Relaxed crystal structures

PbSiO3 (Pcca), relaxed in r2SCAN:
{"group": "Pcca", "cell": {"a": 5.112, "b": 5.3, "c": 10.137}, "sites": [["Pb", "4e", 0.25, 0.5, 0.6106], ["Si", "4d", 0.25, 0, 0.348], ["O", "4c", 0, 0.0765, 0.25], ["O", "8f", 0.3346, 0.249, 0.4274]]}

Pb3(AsO4)2 (C2), relaxed in r2SCAN:
{"group": "C2", "cell": {"a": 9.405, "b": 6.29, "c": 7.499, "beta": 115.36}, "sites": [["Pb", "2a", 0, 0.055, 0], ["Pb", "4c", 0.2254, 0.1116, 0.6267], ["As", "4c", 0.4049, 0.0501, 0.1999], ["O", "4c", 0.2751, 0.0968, 0.9643], ["O", "4c", 0.2923, 0.9974, 0.3209], ["O", "4c", 0.5253, 0.2646, 0.2876], ["O", "4c", 0.5344, 0.8473, 0.2356]]}

PbSiO3 (P21/c), relaxed in r2SCAN:
{"group": "P2_1/n", "cell": {"a": 5.678, "b": 4.699, "c": 11.664, "beta": 83.9}, "sites": [["Pb", "4e", 0.7757, 0.166, 0.1056], ["Si", "4e", 0.2904, 0.7362, 0.1682], ["O", "4e", 0.2524, 0.9028, 0.2928], ["O", "4e", 0.5506, 0.7718, 0.1021], ["O", "4e", 0.0897, 0.8301, 0.0862]]}

PbSiO3 (Pna21), relaxed in r2SCAN:
{"group": "Pna2_1", "cell": {"a": 4.881, "b": 12.108, "c": 5.433}, "sites": [["Pb", "4a", 0.1803, 0.1049, 0.81], ["Si", "4a", 0.7903, 0.1775, 0.3103], ["O", "4a", 0.9793, 0.2849, 0.2304], ["O", "4a", 0.8034, 0.1539, 0.6], ["O", "4a", 0.8837, 0.0726, 0.1443]]}
